Relaxed point defects in Ag2InGaS4 (I-4)

Each is one defect in a periodic cell, named by the atoms that it adds and removes. Nearby atoms may have rearranged, and its site needn't be the most stable one. Unless it was free, the lattice is the bulk crystal's, which may come from another functional.

Ga in place of one S atom (Ag12Ga7In6S23, charge -1), relaxed in r2SCAN:
48
Lattice="2.911 -8.7331 -5.4383 2.911 8.7331 -5.4383 8.7331 -2.911 5.4383" pbc="T T T"
Ag 5.936 -2.858 -8.127
S 7.417 -4.513 -6.894
S 4.305 -1.312 -6.88
S 10.123 -1.28 -6.867
S 7.417 1.333 -6.872
S 4.238 4.528 -6.91
In 5.911 -5.795 -5.465
Ag 8.777 -2.935 -5.45
In 5.748 0.106 -5.473
Ag 2.918 -8.659 -5.403
Ag 2.962 -2.922 -5.432
In 11.608 0.038 -5.384
S 4.398 1.681 -4.196
S 7.055 -1.564 -4.147
S 7.238 -7.375 -4.042
S 4.548 -4.313 -4.007
S 10.364 -4.229 -3.998
S 12.94 -1.499 -3.969
S 7.095 4.347 -4.043
S 4.55 7.429 -4.019
S 10.237 1.56 -3.945
Ag 8.85 -0.345 -2.889
Ag 2.909 0.112 -2.887
Ga 5.875 -8.698 -2.731
Ag 2.923 -5.805 -2.698
Ag 8.787 -5.766 -2.738
Ga 5.811 -2.883 -2.747
Ga 11.657 -2.926 -2.706
Ga 5.914 2.789 -2.709
Ga 11.597 2.976 -2.692
Ag 8.716 5.725 -2.67
S 7.198 -4.158 -1.451
S 4.359 -1.595 -1.538
Ga 7.145 1.051 -1.505
S 10.252 -7.414 -1.374
S 1.418 1.617 -1.395
S 10.362 -1.61 -1.347
S 10.326 4.255 -1.344
In 8.571 2.793 -0.139
Ag 5.808 -5.729 0.005
In 2.866 -2.903 -0.038
In 8.74 -2.875 0.014
Ag 5.764 -0.365 0.148
Ag 11.452 0.257 0.052
S 10.032 -4.479 1.4
S 7.501 -1.431 1.593
S 10.018 1.517 1.61
Ga 8.793 0.057 2.793

Ga in place of one S atom (Ag12Ga7In6S23, charge -3), loosely relaxed in r2SCAN:
48
Lattice="2.911 -8.7331 -5.4383 2.911 8.7331 -5.4383 8.7331 -2.911 5.4383" pbc="T T T"
Ag 5.883 -2.792 -8.232
Ga 8.727 0.062 -8.099
Ag 5.807 2.943 -8.117
S 7.327 -4.448 -6.96
S 10.125 -1.281 -6.861
S 4.218 4.548 -6.932
S 4.317 -1.313 -6.843
S 7.34 1.356 -6.809
Ag 8.877 -3.069 -5.527
In 5.944 -5.775 -5.442
Ag 2.951 -2.897 -5.386
In 5.766 0.072 -5.373
S 7.111 -1.677 -4.234
S 4.359 1.666 -4.186
S 10.307 1.575 -4.055
S 4.54 -4.301 -3.969
S 12.966 -1.525 -3.981
S 7.02 4.369 -4.049
S 4.552 7.473 -4.032
S 7.172 -7.353 -3.946
S 10.4 -4.258 -3.95
Ga 5.843 -2.848 -2.753
Ag 8.845 -0.221 -2.849
Ag 2.952 0.042 -2.82
Ag 8.813 -5.815 -2.725
Ga 11.681 -2.929 -2.684
Ga 5.873 2.798 -2.673
Ga 11.563 2.976 -2.716
Ag 8.687 5.672 -2.649
Ga 7.117 1.056 -1.684
S 7.206 -4.166 -1.451
S 4.512 -1.507 -1.457
S 10.338 -7.443 -1.38
S 10.364 -1.608 -1.388
S 1.451 1.591 -1.353
S 10.245 4.154 -1.331
In 2.894 -2.838 -0.104
In 8.379 2.612 -0.116
In 8.746 -8.699 0.025
In 8.74 -2.845 -0.009
Ag 11.456 0.249 0.008
Ag 5.786 -5.683 0.052
Ag 5.929 -0.07 0.188
S 10.025 -4.439 1.417
S 7.486 -1.471 1.622
S 10.007 1.472 1.579
Ga 8.836 -0.009 2.786
Ag 8.682 -2.916 5.379

Ga in place of one S atom (Ag12Ga7In6S23, charge +2, atomic moments summing to 0.6 μB), relaxed in r2SCAN:
48
Lattice="2.911 -8.7331 -5.4383 2.911 8.7331 -5.4383 8.7331 -2.911 5.4383" pbc="T T T"
Ag 6.016 -2.852 -8.016
S 4.272 -1.344 -6.882
S 10.117 -1.31 -6.894
S 7.406 1.348 -6.896
S 4.268 4.515 -6.876
S 7.441 -4.569 -6.794
In 5.805 0.049 -5.554
In 5.791 -5.846 -5.424
Ag 14.487 -2.934 -5.414
Ag 8.703 -2.807 -5.404
In 11.629 0.007 -5.435
In 5.791 5.831 -5.443
S 4.366 1.538 -4.162
S 10.354 -4.253 -4.069
S 7.202 -7.329 -4.009
S 4.527 -4.249 -4.024
S 12.961 -1.506 -3.991
S 7.084 -1.447 -3.984
S 10.276 1.576 -3.999
S 7.102 4.281 -3.971
S 4.533 7.405 -4.017
Ag 8.878 -0.17 -2.901
Ga 5.613 2.925 -2.916
Ga 11.683 -2.935 -2.761
Ag 2.898 0.016 -2.756
Ga 5.863 -8.709 -2.726
Ag 2.924 -5.789 -2.733
Ag 8.809 -5.754 -2.729
Ga 5.828 -2.917 -2.717
Ga 11.627 2.923 -2.698
S 4.433 -1.583 -1.468
Ga 7.145 1.309 -1.492
S 10.262 -7.417 -1.419
S 7.193 -4.215 -1.448
S 10.3 -1.639 -1.428
S 1.357 1.546 -1.392
S 10.232 4.205 -1.421
Ag 11.506 0.095 -0.059
Ag 11.619 -5.824 0.004
Ag 5.783 -5.74 -0.007
In 8.754 -2.956 -0.013
In 8.859 2.837 0.14
Ag 5.708 -0.224 0.169
S 10.032 -4.469 1.449
S 7.51 -1.316 1.403
S 10.185 1.39 1.629
Ag 5.893 -2.873 2.674
Ga 8.78 0.024 2.806

Ga in place of one S atom (Ag12Ga7In6S23, charge -2, atomic moments summing to 0.5 μB), relaxed in r2SCAN:
48
Lattice="2.911 -8.7331 -5.4383 2.911 8.7331 -5.4383 8.7331 -2.911 5.4383" pbc="T T T"
Ag 5.906 -2.829 -8.177
Ag 5.822 2.922 -8.126
S 7.368 -4.484 -6.925
S 4.308 -1.312 -6.864
S 10.127 -1.28 -6.869
S 4.241 4.548 -6.925
S 7.374 1.326 -6.838
Ag 8.834 -3.004 -5.499
In 5.926 -5.779 -5.447
Ag 2.95 -2.904 -5.411
In 5.757 0.07 -5.409
S 7.089 -1.633 -4.181
S 4.381 1.668 -4.193
S 7.054 4.357 -4.056
S 7.19 -7.355 -3.973
S 4.536 -4.308 -3.985
S 10.381 -4.244 -3.971
S 12.951 -1.514 -3.976
S 10.296 1.566 -4.016
S 4.549 7.442 -4.033
Ag 8.819 -0.245 -2.852
Ag 2.935 0.083 -2.841
Ga 5.839 -8.695 -2.698
Ag 8.803 -5.78 -2.713
Ga 5.823 -2.871 -2.747
Ga 11.66 -2.926 -2.692
Ga 5.897 2.787 -2.693
Ag 8.697 5.691 -2.666
Ga 7.119 1.072 -1.566
S 4.422 -1.562 -1.497
S 10.304 -7.43 -1.386
S 7.195 -4.162 -1.438
S 10.352 -1.603 -1.377
S 1.437 1.61 -1.37
S 10.298 4.214 -1.349
In 2.884 -2.872 -0.068
In 8.494 2.721 -0.143
Ag 11.619 -11.608 -0.012
In 8.732 -8.701 0.029
Ag 5.788 -5.724 0.025
In 8.739 -2.851 0.001
Ag 11.468 0.242 0.011
Ag 5.833 -0.205 0.18
S 10.032 -4.45 1.405
S 7.493 -1.454 1.614
S 10.024 1.488 1.582
Ga 8.677 -5.755 2.725
Ga 8.824 0.022 2.778

Ga in place of one Ag atom (Ag11Ga7In6S24, charge +2), loosely relaxed in r2SCAN:
48
Lattice="2.911 -8.7331 -5.4383 2.911 8.7331 -5.4383 8.7331 -2.911 5.4383" pbc="T T T"
Ag 5.851 -2.916 -8.189
Ag 5.784 2.897 -8.195
S 7.305 -4.553 -6.88
S 4.324 -1.338 -6.887
S 10.025 -1.308 -6.903
S 4.266 4.483 -6.87
S 7.323 1.353 -6.846
Ag 2.927 -2.903 -5.458
Ag 8.675 -2.934 -5.47
In 5.824 -5.82 -5.362
In 5.812 -0.005 -5.401
Ag 2.92 2.867 -5.426
Ag 8.724 2.929 -5.402
S 13.057 -1.662 -4.166
S 4.381 7.495 -4.133
S 7.153 -7.401 -4.025
S 4.485 -4.276 -3.997
S 10.329 -4.267 -4.037
S 7.137 -1.554 -4.002
S 4.508 1.539 -3.968
S 10.366 1.56 -3.973
S 7.106 4.332 -3.97
Ga 5.784 -8.636 -2.7
Ag 8.722 -5.808 -2.736
Ga 11.671 -2.995 -2.719
Ga 5.826 -2.914 -2.717
Ag 2.913 0.012 -2.696
Ag 8.734 -0.025 -2.742
Ga 5.825 2.911 -2.702
Ag 8.735 5.825 -2.699
S 10.347 -1.606 -1.497
S 10.276 -7.418 -1.443
S 7.181 -4.236 -1.433
S 4.465 -1.59 -1.425
S 7.259 1.635 -1.447
S 1.239 1.472 -1.309
S 10.4 4.311 -1.312
In 8.678 -8.695 -0.079
In 2.924 -2.934 -0.063
In 8.767 -2.91 -0.076
Ag 5.887 0.011 -0.05
In 8.741 2.867 0.091
S 10.088 -4.416 1.408
S 7.413 -1.424 1.402
S 10.058 1.288 1.483
Ga 8.837 -5.804 2.682
Ga 8.643 -0.043 2.7
Ga 8.721 -2.917 5.421

Ga in place of one Ag atom (Ag11Ga7In6S24, charge +1, atomic moments summing to 0.7 μB), relaxed in r2SCAN:
48
Lattice="2.911 -8.7331 -5.4383 2.911 8.7331 -5.4383 8.7331 -2.911 5.4383" pbc="T T T"
Ga 5.837 0.005 -10.849
Ag 5.833 -2.924 -8.193
Ag 5.775 2.892 -8.207
S 7.341 -4.528 -6.886
S 4.306 -1.329 -6.888
S 10.058 -1.31 -6.89
S 7.332 1.337 -6.869
S 4.274 4.497 -6.883
Ag 8.71 -2.928 -5.456
In 5.835 -5.811 -5.403
In 5.815 -0.002 -5.421
Ag 2.924 2.885 -5.439
S 12.976 -1.605 -4.122
S 4.468 7.405 -4.088
S 7.134 -7.393 -4.022
S 4.497 -4.281 -4.004
S 10.335 -4.281 -4.028
S 7.138 -1.551 -4.012
S 4.508 1.537 -3.986
S 10.326 1.585 -3.979
S 7.141 4.292 -3.966
Ga 5.799 -8.683 -2.702
Ag 8.721 -5.819 -2.736
Ga 11.653 -2.966 -2.719
Ga 5.824 -2.909 -2.725
Ag 2.907 0.014 -2.683
Ag 8.731 -0.015 -2.731
Ga 5.827 2.903 -2.708
Ag 8.746 5.82 -2.681
S 10.318 -1.604 -1.471
S 10.265 -7.424 -1.443
S 7.185 -4.227 -1.444
S 4.457 -1.604 -1.433
S 1.286 1.546 -1.357
S 7.215 1.607 -1.435
S 10.378 4.278 -1.339
In 8.667 -8.686 -0.036
Ag 5.812 -5.802 0.009
Ag 11.653 -5.832 -0.026
In 2.945 -2.958 -0.031
In 8.753 -2.91 -0.048
Ag 5.856 -0.005 -0.024
In 8.742 2.878 0.039
S 10.083 -4.431 1.408
S 7.414 -1.407 1.418
S 10.054 1.314 1.448
Ga 8.801 -5.804 2.683
Ga 8.672 -0.014 2.696

In in place of one S atom (Ag12Ga6In7S23, charge +1), loosely relaxed in r2SCAN:
48
Lattice="2.911 -8.7331 -5.4383 2.911 8.7331 -5.4383 8.7331 -2.911 5.4383" pbc="T T T"
Ag 6.122 -2.809 -7.916
S 4.279 -1.344 -6.895
S 10.122 -1.309 -6.888
S 7.395 1.34 -6.861
S 4.256 4.537 -6.91
S 7.496 -4.618 -6.796
In 5.743 0.076 -5.529
In 5.827 -5.829 -5.435
Ag 14.468 -2.94 -5.417
Ag 8.707 -2.817 -5.397
In 5.765 5.836 -5.449
S 4.231 1.579 -4.296
S 10.394 -4.231 -4.078
S 7.191 -7.315 -3.963
S 4.529 -4.254 -4.027
S 7.048 -1.453 -4.014
S 12.974 -1.484 -3.982
S 10.292 1.597 -4.039
S 7.035 4.287 -3.99
S 4.533 7.432 -4.014
Ag 9 -0.303 -3.071
Ga 5.593 2.786 -2.961
Ag 8.84 -5.718 -2.754
Ga 11.692 -2.927 -2.762
Ag 2.902 0.043 -2.77
Ga 5.85 -8.702 -2.701
Ag 2.946 -5.783 -2.718
Ga 5.817 -2.912 -2.717
Ga 11.607 2.962 -2.7
S 7.19 -4.206 -1.451
S 4.422 -1.578 -1.47
In 7.156 1.281 -1.487
S 10.273 -7.419 -1.441
S 10.314 -1.634 -1.433
S 1.374 1.543 -1.358
S 10.221 4.208 -1.409
Ag 11.385 0.24 -0.103
In 8.741 -8.716 -0.008
Ag 11.625 -5.825 -0.011
Ag 5.755 -5.711 0.011
In 8.765 -2.948 -0.025
In 8.874 2.743 0.179
Ag 5.593 -0.367 0.342
S 10.037 -4.466 1.43
S 7.551 -1.329 1.431
S 10.265 1.443 1.761
Ag 5.864 -2.904 2.648
Ga 8.836 0.031 2.814

In in place of one S atom (Ag12Ga6In7S23, charge +3), loosely relaxed in r2SCAN:
48
Lattice="2.911 -8.7331 -5.4383 2.911 8.7331 -5.4383 8.7331 -2.911 5.4383" pbc="T T T"
Ag 5.853 -2.886 -8.203
S 4.314 -1.308 -6.865
S 10.064 -1.248 -6.901
S 7.335 1.408 -6.919
S 7.4 -4.43 -6.761
S 4.24 4.536 -6.84
In 5.766 -5.833 -5.452
Ag 2.964 -2.932 -5.481
In 5.89 0.019 -5.534
Ag 8.899 -2.815 -5.33
Ag 3.252 2.835 -5.292
S 10.291 1.547 -4.068
S 7.063 4.332 -4.134
S 7.141 -7.307 -4.002
S 4.523 -4.261 -4.013
S 7.143 -1.489 -3.981
S 12.95 -1.51 -4.007
S 4.492 7.429 -4.049
S 10.409 -4.251 -3.917
S 4.615 1.361 -3.767
Ga 5.306 3.401 -3.166
Ag 9.174 -0.392 -3.024
Ag 2.847 -5.734 -2.77
Ga 5.783 -8.658 -2.73
Ag 8.717 -5.766 -2.705
Ga 5.841 -2.943 -2.738
Ga 11.604 2.866 -2.736
Ga 11.686 -2.83 -2.634
Ag 2.639 -0.027 -2.643
In 6.933 0.767 -1.707
S 10.114 4.208 -1.612
S 10.271 -7.366 -1.466
S 4.466 -1.528 -1.548
S 7.211 -4.18 -1.429
S 1.265 1.583 -1.342
S 10.406 -1.57 -1.242
In 8.758 -8.71 -0.055
Ag 5.838 -5.794 -0.07
In 2.881 -2.766 -0.119
In 8.787 -2.969 0.03
Ag 11.427 5.679 -0.008
Ag 5.51 -0.416 0.427
In 9.4 3.334 0.522
S 10.049 -4.559 1.414
S 7.51 -1.382 1.441
S 10.167 1.236 1.44
Ag 5.686 -2.776 2.569
Ga 8.727 0.03 2.785

In in place of one S atom (Ag12Ga6In7S23, charge -1), relaxed in r2SCAN:
48
Lattice="2.911 -8.7331 -5.4383 2.911 8.7331 -5.4383 8.7331 -2.911 5.4383" pbc="T T T"
Ag 5.895 -2.962 -8.139
Ga 8.691 0.045 -8.072
Ag 5.721 2.977 -8.047
S 4.291 -1.348 -6.929
S 4.102 4.567 -6.864
S 7.376 -4.461 -6.757
S 10.037 -1.268 -6.775
S 7.305 1.342 -6.82
Ag 2.945 -8.636 -5.362
In 5.83 -5.775 -5.408
In 5.67 0.049 -5.448
Ag 8.562 3.036 -5.415
In 5.676 5.76 -5.375
Ag 8.69 -2.878 -5.246
S 10.445 -4.375 -4.204
S 4.494 1.714 -4.103
S 10.396 1.769 -4.108
S 4.433 -4.303 -3.974
S 7.008 -1.459 -3.972
S 12.925 -1.483 -3.977
S 4.494 7.426 -3.95
S 7.122 -7.324 -3.917
S 7.053 4.359 -3.914
Ga 11.661 -3.039 -2.855
Ag 8.78 -5.641 -2.793
Ag 2.968 0.187 -2.833
Ga 5.719 -2.884 -2.739
Ga 5.957 2.818 -2.431
Ag 9.677 0.592 -2.045
In 7 0.429 -1.637
S 10.232 -7.388 -1.453
S 7.114 -4.182 -1.451
S 10.293 -1.766 -1.533
S 4.234 -1.66 -1.468
S 10.373 4.428 -1.465
S 1.391 1.648 -1.396
In 8.702 2.726 -0.484
In 8.722 -8.68 0.014
Ag 11.645 -5.828 -0.043
In 8.682 -2.872 -0.038
Ag 11.421 -0.044 0.074
Ag 5.413 -0.482 0.428
S 10.134 -4.332 1.355
S 7.492 -1.361 1.524
S 10.03 1.486 1.502
Ga 8.784 -5.591 2.674
Ag 5.755 -2.837 2.723
Ga 8.804 0.101 2.759

In in place of one S atom (Ag12Ga6In7S23, charge -3), relaxed in r2SCAN:
48
Lattice="2.911 -8.7331 -5.4383 2.911 8.7331 -5.4383 8.7331 -2.911 5.4383" pbc="T T T"
Ag 5.698 -2.617 -8.07
Ga 8.692 0.027 -7.991
S 4.17 4.608 -6.88
S 7.221 1.335 -6.847
S 4.103 -1.283 -6.676
S 10.01 -1.33 -6.663
Ag 8.684 -3.198 -5.401
In 11.638 0.01 -5.372
In 5.704 0.068 -5.369
Ag 2.975 -3.153 -5.076
S 7.22 4.559 -4.25
S 7.045 -1.624 -4.165
S 4.405 1.748 -4.189
S 4.803 -4.48 -4.1
S 10.276 1.591 -4.01
S 4.487 7.495 -3.982
S 12.969 -1.466 -3.878
S 10.328 -4.152 -3.817
S 7.192 -7.411 -3.677
Ag 2.915 -5.471 -2.861
Ag 8.771 -0.205 -2.929
Ag 2.838 0.143 -2.881
Ga 6.014 3.169 -2.852
Ga 5.74 -2.957 -2.81
Ga 11.516 3.034 -2.681
Ag 8.772 -5.752 -2.603
Ga 11.63 -2.815 -2.578
Ag 8.648 5.894 -2.596
S 4.428 4.454 -1.713
S 4.366 -1.564 -1.575
In 6.859 1.095 -1.566
S 7.182 -4.097 -1.391
S 10.31 -7.442 -1.316
S 10.277 -1.474 -1.336
S 1.494 1.637 -1.261
S 10.163 4.22 -1.326
In 4.082 2.072 -0.77
Ag 5.786 -5.823 -0.101
In 2.798 -2.739 -0.083
Ag 11.553 -11.576 -0.043
In 8.717 -2.813 0.026
In 8.355 2.779 0.05
Ag 11.445 0.281 0.099
Ag 5.617 -0.403 0.394
S 9.992 -4.463 1.401
S 9.995 1.533 1.642
S 7.538 -1.4 1.663
Ga 8.902 0.027 2.897

In in place of one S atom (Ag12Ga6In7S23, charge +2, atomic moments summing to 0.6 μB), relaxed in r2SCAN:
48
Lattice="2.911 -8.7331 -5.4383 2.911 8.7331 -5.4383 8.7331 -2.911 5.4383" pbc="T T T"
Ag 6.038 -2.841 -7.97
S 4.283 -1.339 -6.866
S 10.114 -1.31 -6.894
S 7.394 1.353 -6.882
S 4.253 4.508 -6.887
S 7.462 -4.557 -6.756
In 5.788 0.072 -5.539
In 5.753 5.844 -5.459
In 5.791 -5.849 -5.421
Ag 14.48 -2.939 -5.436
Ag 8.717 -2.763 -5.361
S 4.338 1.56 -4.161
S 10.367 -4.234 -4.056
S 7.18 -7.326 -3.979
S 4.527 -4.249 -4.026
S 12.975 -1.503 -3.997
S 7.058 -1.426 -3.966
S 10.293 1.579 -4.044
S 7.085 4.307 -3.997
S 4.514 7.413 -4.012
Ag 9.036 -0.308 -3.036
Ga 5.56 2.999 -2.957
Ga 11.708 -2.931 -2.754
Ag 2.884 0.026 -2.755
Ga 5.839 -8.71 -2.711
Ag 2.93 -5.78 -2.736
Ag 8.816 -5.749 -2.744
Ga 5.82 -2.925 -2.71
Ga 11.624 2.917 -2.714
S 7.194 -4.217 -1.452
S 4.411 -1.593 -1.475
In 7.133 1.169 -1.493
S 10.231 4.221 -1.46
S 10.268 -7.407 -1.438
S 10.333 -1.655 -1.407
S 1.359 1.557 -1.392
Ag 11.479 0.126 -0.058
In 8.743 -8.729 -0.018
Ag 11.622 -5.828 -0.004
Ag 5.776 -5.732 -0.007
In 8.766 -2.974 -0.019
In 8.903 2.882 0.161
Ag 5.574 -0.374 0.325
S 10.042 -4.477 1.444
S 7.547 -1.313 1.39
S 10.21 1.419 1.656
Ag 5.878 -2.842 2.64
Ga 8.796 0.043 2.8

In in place of one S atom (Ag12Ga6In7S23, charge -2, atomic moments summing to 0.6 μB), relaxed in r2SCAN:
48
Lattice="2.911 -8.7331 -5.4383 2.911 8.7331 -5.4383 8.7331 -2.911 5.4383" pbc="T T T"
Ga 8.681 0.023 -7.989
Ag 5.787 -2.669 -7.943
S 7.21 1.342 -6.854
S 4.185 4.604 -6.897
S 4.094 -1.301 -6.692
S 10.006 -1.333 -6.679
Ag 8.62 -3.078 -5.355
Ag 14.456 -2.866 -5.399
In 11.626 0.01 -5.373
In 5.679 0.079 -5.404
Ag 2.956 -3.163 -5.085
S 7.188 4.528 -4.253
S 4.334 1.755 -4.238
S 4.82 -4.453 -4.135
S 7.031 -1.524 -4.073
S 10.27 1.613 -4.014
S 10.356 -4.197 -3.914
S 12.957 -1.455 -3.867
S 4.479 7.453 -3.944
S 7.16 -7.363 -3.643
Ga 5.9 3.098 -3.023
Ag 2.95 -5.474 -2.884
Ag 8.787 -0.158 -2.927
Ga 5.728 -2.963 -2.796
Ag 2.852 0.113 -2.844
Ga 11.532 3.035 -2.682
Ag 8.815 -5.731 -2.612
Ga 11.622 -2.854 -2.624
Ag 8.635 5.886 -2.628
S 4.492 4.332 -1.634
S 4.393 -1.553 -1.546
In 6.895 1.29 -1.522
S 7.184 -4.113 -1.411
S 10.237 -1.522 -1.375
S 10.303 -7.449 -1.323
S 10.181 4.244 -1.331
S 1.464 1.584 -1.249
In 4.004 2.002 -0.71
Ag 5.786 -5.82 -0.117
In 2.796 -2.733 -0.09
In 8.693 -2.838 0.038
Ag 11.379 0.279 -0.017
In 8.581 2.734 0.107
Ag 5.65 -0.258 0.35
S 9.997 -4.457 1.404
S 7.503 -1.365 1.624
S 10.095 1.487 1.714
Ga 8.883 0 2.909

In in place of one Ag atom (Ag11Ga6In7S24, charge +2), relaxed in r2SCAN:
48
Lattice="2.911 -8.7331 -5.4383 2.911 8.7331 -5.4383 8.7331 -2.911 5.4383" pbc="T T T"
Ag 5.82 -2.943 -8.155
S 7.343 -4.534 -6.883
S 4.317 -1.326 -6.885
S 10.049 -1.313 -6.883
S 7.328 1.339 -6.862
S 4.252 4.485 -6.865
Ag 2.933 -2.892 -5.452
Ag 8.686 -2.921 -5.455
In 5.871 -5.786 -5.358
In 5.819 -0.004 -5.41
Ag 2.91 2.866 -5.432
Ag 8.728 2.915 -5.434
S 12.954 -1.559 -4.058
S 7.16 -7.396 -4.018
S 4.499 -4.266 -4.005
S 10.317 -4.264 -4.029
S 7.134 -1.551 -4.006
S 4.511 1.545 -3.994
S 10.337 1.552 -3.986
S 7.127 4.289 -3.983
S 4.497 7.385 -4.042
Ga 5.822 -8.647 -2.678
Ag 2.904 -5.794 -2.728
Ag 8.723 -5.809 -2.73
Ga 11.628 -2.989 -2.683
Ga 5.833 -2.91 -2.717
Ag 2.947 -0.014 -2.741
Ag 8.729 -0.029 -2.742
Ga 5.824 2.898 -2.71
S 10.309 -1.606 -1.466
S 10.288 -7.404 -1.439
S 7.182 -4.235 -1.435
S 4.467 -1.596 -1.429
S 1.349 1.578 -1.398
S 7.227 1.603 -1.449
S 10.297 4.219 -1.406
In 8.674 -8.665 -0.082
In 2.96 -2.975 -0.072
In 8.743 -2.917 -0.05
Ag 5.869 -0.007 -0.033
In 11.638 5.817 -0.005
In 8.688 2.854 0.078
S 10.072 -4.427 1.414
S 7.418 -1.408 1.42
S 10.056 1.317 1.452
Ga 8.817 -5.835 2.66
Ag 5.789 -2.889 2.698
Ga 8.661 0 2.683

One Ag vacancy (Ag23Ga12In12S48, charge -1), relaxed in r2SCAN:
95
Lattice="8.7331 8.7331 5.4383 8.7331 -8.7331 -5.4383 -5.8221 5.8221 -10.8766" pbc="T T T"
Ag 2.86 -2.849 -16.229
S 4.393 -1.564 -12.429
S 1.433 1.559 -12.428
S 7.186 1.612 -12.304
Ag 5.765 -0.054 -10.958
In 2.886 2.866 -10.953
In 2.945 -2.874 -10.949
Ag 0.068 0.055 -10.945
In -2.903 2.918 -10.869
In 8.722 2.916 -10.877
Ag 0.009 5.819 -10.872
S 1.608 -1.372 -9.468
S 7.411 -1.358 -9.463
S 4.222 1.368 -9.472
S 1.623 4.435 -9.471
S 10.036 1.362 -9.446
S -4.211 4.456 -9.449
S 7.42 4.457 -9.441
S -1.595 7.175 -9.449
S 4.22 7.195 -9.439
S 10.079 7.254 -9.322
Ag 5.825 -2.922 -8.156
Ga 2.914 0.001 -8.19
Ga 8.725 -0.008 -8.16
Ag 0.009 2.905 -8.178
Ag 5.811 2.901 -8.175
Ag 11.64 2.921 -8.164
Ga 2.908 5.809 -8.171
Ga 8.752 5.835 -8.177
Ag -0.013 8.731 -8.151
Ga -2.923 5.838 -8.131
Ag 5.839 8.733 -8.148
S 7.358 -4.509 -6.851
S 4.272 -1.304 -6.883
S 10.077 -1.318 -6.85
S 1.551 1.304 -6.878
S 7.356 1.303 -6.872
S -1.536 4.498 -6.874
S 4.274 4.51 -6.869
S 10.086 4.503 -6.858
S 1.543 7.114 -6.872
S 7.373 7.125 -6.855
S 4.279 10.338 -6.863
In 5.864 -5.849 -5.366
Ag 8.782 -2.974 -5.363
Ag 2.915 -2.902 -5.436
In 0.004 0.008 -5.436
In 5.815 -0.011 -5.434
In 11.643 -0.007 -5.441
Ag 2.904 2.913 -5.433
Ag 8.725 2.903 -5.434
Ag 14.552 2.909 -5.431
In -0.012 5.811 -5.434
In 5.826 5.821 -5.444
Ag 2.908 8.724 -5.44
S 4.508 -4.264 -4.01
S 7.124 -1.547 -4.013
S 12.961 -1.532 -4.003
S -1.302 1.547 -3.996
S 4.511 1.548 -4.004
S 10.347 1.548 -4.004
S 1.299 4.275 -3.993
S 7.118 4.273 -3.997
S 12.941 4.295 -4.027
S 4.509 7.356 -3.999
S 7.143 10.08 -4.029
S 10.296 -4.336 -3.888
Ga 5.839 -2.931 -2.69
Ga 11.625 -2.92 -2.746
Ag 2.904 0.014 -2.698
Ag 8.736 -0.009 -2.725
Ag 14.558 0.005 -2.694
Ga -0.002 2.911 -2.682
Ga 5.808 2.913 -2.701
Ga 11.66 2.922 -2.721
Ag 2.905 5.818 -2.696
Ag 8.745 5.829 -2.74
Ga 5.826 8.734 -2.729
S 4.455 -1.6 -1.431
S 10.291 -1.593 -1.426
S 1.369 1.604 -1.402
S 7.196 1.606 -1.43
S 13.027 1.63 -1.414
S 4.437 4.205 -1.404
S 10.278 4.225 -1.434
S 7.196 7.428 -1.435
S 4.455 10.038 -1.438
Ag 11.652 0.009 -0.006
In 8.736 2.919 0.004
Ag 5.819 5.826 -0.004
In 2.869 2.94 0.079
S 7.423 4.461 1.439
S 10.04 7.194 1.439
Ga 8.729 5.83 2.734
S 7.383 7.144 4.037
